Relaxed structures: Cmcm ZrSi(010) on Pm-3m SrMg(100)

5 cells of ZrSi(010) on 4 of SrMg(100), with [201] along [010]; the film is strained by −0.3% and −0.7% in the plane and +0.3% along its normal. The learned potential PET-MAD placed the film on the substrate, for up to three pairs of terminations. DFT then relaxed up to 6 Å on each side of the interface, with the rest of the substrate held and the rest of the film rigid, and the same atoms of each slab alone.

The interface (12 Mg, 30 Si, 12 Sr and 30 Zr atoms), relaxed in r2SCAN+rVV10:
84
Lattice="8.3582 0 0 0 8.3582 0 0 0 38.4" pbc="T T F"
Sr 4.177 0.006 6.865
Sr 8.356 0.006 6.865
Sr 4.177 4.185 6.865
Sr 8.356 4.185 6.865
Mg 2.089 2.093 8.933
Mg 6.268 2.093 8.933
Mg 2.089 6.272 8.933
Mg 6.268 6.272 8.933
Sr 4.176 0 10.993
Sr 8.355 0 10.993
Sr 4.176 4.179 10.993
Sr 8.355 4.179 10.993
Mg 2.103 1.8 13.19
Mg 6.24 2.381 13.19
Mg 6.583 5.996 13.217
Mg 1.759 6.543 13.219
Sr 3.884 4.388 14.889
Sr 4.454 8.151 14.89
Sr 7.915 0.221 15.326
Sr 0.422 3.959 15.326
Mg 2.549 1.564 16.419
Mg 5.787 2.617 16.419
Mg 6.454 5.723 16.367
Mg 1.882 6.815 16.367
Si 4.959 4.571 18.238
Si 8.346 6.27 18.179
Si 3.374 7.969 18.239
Si 6.707 1.19 18.33
Si 1.625 2.991 18.33
Zr 0.856 0.435 18.948
Zr 7.477 3.747 18.948
Zr 4.166 2.091 18.974
Zr 2.499 5.433 18.965
Zr 5.833 7.106 18.965
Zr 5.003 4.601 21.028
Zr 8.345 6.27 21.012
Zr 3.329 7.938 21.029
Zr 6.674 1.252 21.062
Zr 1.658 2.93 21.062
Si 0.824 0.416 21.687
Si 4.166 2.091 21.698
Si 7.508 3.766 21.687
Si 2.493 5.439 21.694
Si 5.839 7.101 21.694
Si 5.002 0.419 23.253
Si 8.345 2.091 23.253
Si 3.33 3.762 23.253
Si 6.673 5.434 23.253
Si 1.658 7.105 23.253
Zr 2.495 1.255 23.931
Zr 5.838 2.927 23.931
Zr 0.823 4.598 23.931
Zr 4.167 6.27 23.931
Zr 7.51 7.942 23.931
Zr 5.001 0.419 26.011
Zr 8.345 2.091 26.011
Zr 3.33 3.763 26.011
Zr 6.673 5.434 26.011
Zr 1.658 7.106 26.011
Si 2.494 1.254 26.689
Si 5.838 2.926 26.689
Si 0.823 4.597 26.689
Si 4.166 6.269 26.689
Si 7.509 7.941 26.689
Si 6.674 1.254 28.249
Si 1.659 2.926 28.249
Si 5.003 4.598 28.249
Si 8.346 6.269 28.249
Si 3.331 7.941 28.249
Zr 0.825 0.417 28.858
Zr 4.168 2.089 28.858
Zr 7.512 3.76 28.858
Zr 2.497 5.432 28.858
Zr 5.84 7.104 28.858
Zr 6.674 1.249 31.038
Zr 1.659 2.921 31.038
Zr 5.002 4.593 31.038
Zr 8.345 6.264 31.038
Zr 3.33 7.936 31.038
Si 0.822 0.413 31.562
Si 4.165 2.085 31.562
Si 7.509 3.757 31.562
Si 2.494 5.428 31.562
Si 5.837 7.1 31.562

The strained slab of Cmcm ZrSi(010) alone (30 Si and 30 Zr atoms), relaxed in r2SCAN+rVV10:
60
Lattice="8.3582 0 0 0 8.3582 0 0 0 26.88" pbc="T T F"
Si 6.672 1.253 6.823
Si 1.657 2.925 6.823
Si 5 4.597 6.823
Si 8.344 6.268 6.823
Si 3.329 7.94 6.823
Zr 0.822 0.418 7.343
Zr 4.165 2.09 7.343
Zr 7.508 3.761 7.344
Zr 2.493 5.433 7.344
Zr 5.836 7.104 7.343
Zr 6.673 1.255 9.543
Zr 1.658 2.927 9.543
Zr 5.001 4.598 9.543
Zr 8.345 6.27 9.543
Zr 3.33 7.941 9.543
Si 0.822 0.419 10.142
Si 4.165 2.091 10.142
Si 7.509 3.763 10.142
Si 2.494 5.434 10.142
Si 5.837 7.106 10.142
Si 5.001 0.42 11.723
Si 8.344 2.091 11.723
Si 3.329 3.763 11.723
Si 6.672 5.435 11.723
Si 1.657 7.106 11.723
Zr 2.494 1.256 12.4
Zr 5.837 2.928 12.4
Zr 0.823 4.599 12.4
Zr 4.166 6.271 12.4
Zr 7.509 7.942 12.4
Zr 5 0.42 14.481
Zr 8.344 2.092 14.481
Zr 3.329 3.763 14.481
Zr 6.672 5.435 14.481
Zr 1.657 7.107 14.481
Si 2.494 1.255 15.159
Si 5.837 2.927 15.159
Si 0.822 4.598 15.159
Si 4.165 6.27 15.159
Si 7.508 7.941 15.159
Si 6.673 1.255 16.719
Si 1.658 2.927 16.719
Si 5.002 4.599 16.719
Si 8.345 6.27 16.719
Si 3.33 7.942 16.719
Zr 0.824 0.418 17.328
Zr 4.167 2.09 17.328
Zr 7.511 3.761 17.328
Zr 2.496 5.433 17.328
Zr 5.839 7.104 17.328
Zr 6.673 1.25 19.508
Zr 1.658 2.922 19.508
Zr 5.001 4.593 19.508
Zr 8.344 6.265 19.508
Zr 3.329 7.937 19.508
Si 0.821 0.414 20.032
Si 4.165 2.086 20.032
Si 7.508 3.758 20.032
Si 2.493 5.429 20.032
Si 5.836 7.101 20.032

The interface (12 Mg, 30 Si, 12 Sr and 30 Zr atoms), relaxed in r2SCAN+rVV10:
84
Lattice="8.3582 0 0 0 8.3582 0 0 0 40.32" pbc="T T F"
Mg 2.089 2.089 7.028
Mg 6.268 2.089 7.028
Mg 2.089 6.268 7.028
Mg 6.268 6.268 7.028
Sr 0 0 9.071
Sr 4.179 0 9.071
Sr 0 4.179 9.071
Sr 4.179 4.179 9.071
Mg 2.093 2.092 11.161
Mg 6.272 2.092 11.161
Mg 2.093 6.271 11.161
Mg 6.272 6.271 11.161
Sr 4.193 0.02 13.138
Sr 4.163 4.186 13.146
Sr 0.01 0.011 13.178
Sr 0.009 4.172 13.185
Mg 6.222 2.106 15.013
Mg 2.139 6.319 15.002
Mg 6.227 6.268 15.129
Mg 2.149 2.075 15.182
Sr 8.03 0.254 17.39
Sr 0.351 4.478 17.378
Sr 4.521 3.928 17.502
Sr 3.876 8.085 17.517
Si 6.131 6.607 19.737
Si 2.748 4.968 19.913
Si 4.469 1.626 19.968
Si 7.75 3.224 19.997
Si 1.161 8.251 20.029
Zr 1.939 2.432 20.571
Zr 6.96 0.736 20.67
Zr 5.28 4.121 20.707
Zr 0.253 5.766 20.666
Zr 3.638 7.449 20.714
Zr 4.455 1.599 22.731
Zr 7.785 3.257 22.741
Zr 2.778 4.949 22.713
Zr 6.122 6.602 22.68
Zr 1.112 8.272 22.748
Si 6.955 0.746 23.397
Si 1.944 2.435 23.359
Si 5.284 4.106 23.411
Si 0.265 5.766 23.393
Si 3.626 7.449 23.412
Si 2.778 0.757 24.948
Si 6.121 2.428 24.948
Si 1.107 4.1 24.948
Si 4.45 5.771 24.948
Si 7.793 7.443 24.948
Zr 0.271 1.593 25.626
Zr 3.615 3.264 25.626
Zr 6.958 4.936 25.626
Zr 1.943 6.608 25.626
Zr 5.286 8.279 25.626
Zr 2.778 0.757 27.706
Zr 6.121 2.429 27.706
Zr 1.106 4.1 27.706
Zr 4.449 5.772 27.706
Zr 7.793 7.444 27.706
Si 0.271 1.592 28.384
Si 3.614 3.264 28.384
Si 6.957 4.935 28.384
Si 1.942 6.607 28.384
Si 5.286 8.278 28.384
Si 4.45 1.592 29.944
Si 7.794 3.264 29.944
Si 2.779 4.936 29.944
Si 6.122 6.607 29.944
Si 1.107 8.279 29.944
Zr 6.96 0.755 30.553
Zr 1.945 2.426 30.553
Zr 5.288 4.098 30.553
Zr 0.273 5.77 30.553
Zr 3.616 7.441 30.553
Zr 4.45 1.587 32.733
Zr 7.793 3.259 32.733
Zr 2.778 4.93 32.733
Zr 6.122 6.602 32.733
Zr 1.107 8.274 32.733
Si 6.957 0.751 33.257
Si 1.942 2.423 33.257
Si 5.285 4.094 33.257
Si 0.27 5.766 33.257
Si 3.614 7.438 33.257
